Relaxed structures from a DFT study of Si on As's site at the antiphase boundary on (110) in GaAs (F-43m); after sliding sideways from the ideal structure

They can include metastable forms, forms that only their symmetry keeps from distorting, and reference structures, such as a clean host or a free molecule. Many lattices were held, and may come from another functional. Learned potentials proposed many of the starting structures, and made any amorphous part.

A periodic cell with the fault and a point defect at one site (107 As, 108 Ga and 1 Si atoms, charge -1), relaxed in r2SCAN:
216
Lattice="0 11.3437 0 -12.0318 0 0 0 0 36.1827" pbc="T T T"
Ga -10.027 2.994 0.963
Ga -6.017 2.993 0.965
Ga -2.006 2.994 0.964
As -8.022 4.413 0.951
As -4.011 4.412 0.951
As -0.001 4.413 0.951
Ga -10.028 8.666 0.964
Ga -6.016 8.665 0.965
Ga -2.006 8.666 0.964
As -8.022 10.084 0.951
As -4.011 10.085 0.951
As -0.001 10.085 0.951
Ga -8.022 0.157 2.953
Ga -4.011 0.158 2.953
Ga -0.001 0.158 2.953
As -10.027 1.577 2.976
As -6.017 1.577 2.978
As -2.006 1.578 2.978
Ga -8.022 5.829 2.953
Ga -4.011 5.829 2.953
Ga -0.001 5.83 2.953
As -10.027 7.249 2.978
As -6.016 7.248 2.978
As -2.006 7.249 2.978
Ga -10.027 3.017 4.981
Ga -6.017 3.016 4.984
Ga -2.005 3.017 4.984
As -8.022 4.43 4.956
As -4.011 4.429 4.956
As 0 4.43 4.956
Ga -10.027 8.689 4.983
Ga -6.016 8.688 4.983
Ga -2.006 8.689 4.982
As -8.021 10.101 4.955
As -4.011 10.101 4.956
As -0.001 10.101 4.955
As -10.027 1.499 6.944
As -6.017 1.498 6.949
As -2.005 1.498 6.949
As -10.027 7.172 6.948
As -6.016 7.171 6.948
As -2.006 7.171 6.948
Ga -8.023 0.04 7.058
Ga -4.011 0.041 7.059
Ga 0 0.04 7.059
Ga -8.022 5.714 7.059
Ga -4.011 5.713 7.059
Ga 0 5.713 7.059
As -10.027 2.756 9.048
Ga -12.03 4.215 8.953
Ga -8.024 4.216 8.953
Ga -4.011 4.212 8.952
Ga -8.021 9.888 8.954
Ga -4.011 9.888 8.954
Ga 0 9.887 8.955
As -6.018 2.758 9.053
As -2.004 2.758 9.053
As -10.027 8.43 9.054
As -6.016 8.429 9.053
As -2.006 8.429 9.053
Ga -10.026 1.244 11.027
Ga -6.019 1.24 11.031
Ga -2.002 1.24 11.031
As -8.021 5.495 11.048
As -4.011 5.491 11.046
As 0 5.495 11.048
Ga -10.027 6.907 11.029
Ga -6.015 6.904 11.025
Ga -2.007 6.904 11.025
As -12.03 11.17 11.047
As -8.023 11.17 11.047
As -4.011 11.176 11.045
As -10.026 2.663 13.024
As -6.021 2.675 13.029
As -2 2.676 13.028
As -10.027 8.348 13.022
As -6.01 8.348 13.014
As -2.011 8.348 13.014
Ga -4.011 9.769 13.05
Ga -12.02 4.094 13.061
Ga -8.031 4.094 13.062
Ga -4.01 4.086 13.057
Ga -8.017 9.761 13.055
Ga -0.005 9.761 13.055
Ga -6.025 1.248 15.049
Ga -1.994 1.249 15.049
As -4.01 5.509 15.048
Ga -10.026 6.916 15.035
Ga -6.017 6.924 15.029
Ga -2.002 6.924 15.03
As -12.019 11.18 15.036
As -8.033 11.18 15.037
As -4.009 11.185 15.045
Ga -10.026 1.297 15.099
As -8.012 5.512 15.056
As -0.007 5.512 15.056
Si -10.025 2.675 17.041
As -6.023 2.688 17.042
As -1.995 2.688 17.042
Ga -11.964 4.046 17.041
Ga -8.086 4.046 17.042
Ga -4.009 4.071 17.042
As -10.026 8.345 17.043
As -6.016 8.345 17.042
As -2.004 8.344 17.043
Ga -8.021 9.768 17.042
Ga -4.009 9.759 17.043
Ga 0.001 9.769 17.042
Ga -6.025 1.249 19.035
Ga -1.994 1.249 19.036
Ga -10.026 1.296 18.983
As -8.012 5.512 19.028
As -4.01 5.51 19.036
As -0.007 5.511 19.028
As -12.019 11.181 19.048
As -8.032 11.181 19.048
As -4.01 11.186 19.039
Ga -10.026 6.915 19.05
Ga -6.018 6.924 19.054
Ga -2.001 6.924 19.055
Ga -12.019 4.095 21.022
Ga -8.031 4.095 21.022
Ga -4.01 4.087 21.028
Ga -8.017 9.762 21.029
Ga -4.011 9.77 21.034
Ga -0.004 9.762 21.029
As -10.025 2.664 21.059
As -6.02 2.677 21.056
As -1.999 2.677 21.056
As -10.026 8.349 21.063
As -6.01 8.349 21.07
As -2.011 8.349 21.07
As -8.021 5.496 23.036
As -4.01 5.492 23.038
As 0 5.496 23.036
As -12.03 11.171 23.036
As -8.023 11.171 23.037
As -4.01 11.177 23.039
Ga -10.026 1.245 23.055
Ga -6.019 1.24 23.052
Ga -2.002 1.242 23.053
Ga -10.026 6.909 23.055
Ga -6.015 6.904 23.059
Ga -2.006 6.905 23.059
As -10.027 2.757 25.036
As -6.018 2.759 25.03
As -2.004 2.759 25.031
As -10.026 8.431 25.03
As -6.016 8.43 25.03
As -2.006 8.43 25.031
Ga -12.03 4.216 25.131
Ga -8.023 4.216 25.131
Ga -4.011 4.213 25.133
Ga -8.021 9.889 25.13
Ga -4.011 9.888 25.13
Ga 0 9.888 25.129
Ga -8.022 0.041 27.026
Ga -4.011 0.042 27.025
Ga 0 0.041 27.025
Ga -8.022 5.714 27.025
Ga -4.011 5.714 27.025
Ga 0 5.715 27.024
As -10.027 1.5 27.14
As -6.017 1.499 27.135
As -2.005 1.499 27.135
As -10.027 7.173 27.135
As -6.016 7.172 27.136
As -2.006 7.172 27.136
Ga -10.027 3.018 29.104
Ga -6.017 3.017 29.1
Ga -2.006 3.018 29.101
As -8.022 4.431 29.128
As -4.011 4.43 29.128
As -0.001 4.431 29.128
Ga -10.027 8.69 29.102
Ga -6.016 8.689 29.102
Ga -2.006 8.69 29.102
As -8.022 10.102 29.129
As -4.011 10.103 29.128
As -0.001 10.102 29.129
Ga -8.022 0.158 31.131
Ga -4.011 0.159 31.131
Ga -0.001 0.159 31.13
As -10.027 1.578 31.107
As -6.017 1.578 31.105
As -2.006 1.578 31.106
Ga -8.022 5.83 31.131
Ga -4.011 5.83 31.131
Ga -0.001 5.831 31.13
As -10.027 7.249 31.106
As -6.016 7.249 31.106
As -2.006 7.25 31.106
Ga -10.027 2.994 33.12
Ga -6.017 2.993 33.119
Ga -2.006 2.995 33.119
As -8.022 4.413 33.133
As -4.012 4.413 33.133
As -0.001 4.413 33.132
Ga -10.027 8.666 33.119
Ga -6.017 8.665 33.12
Ga -2.006 8.666 33.12
As -8.022 10.085 33.133
As -4.012 10.085 33.133
As -0.001 10.085 33.132
Ga -8.022 0.157 35.133
Ga -4.011 0.158 35.133
Ga -0.001 0.158 35.133
As -10.027 1.578 35.133
As -6.017 1.577 35.133
As -2.006 1.578 35.133
Ga -8.022 5.829 35.133
Ga -4.011 5.829 35.133
Ga -0.001 5.83 35.133
As -10.027 7.25 35.133
As -6.017 7.249 35.133
As -2.006 7.249 35.133
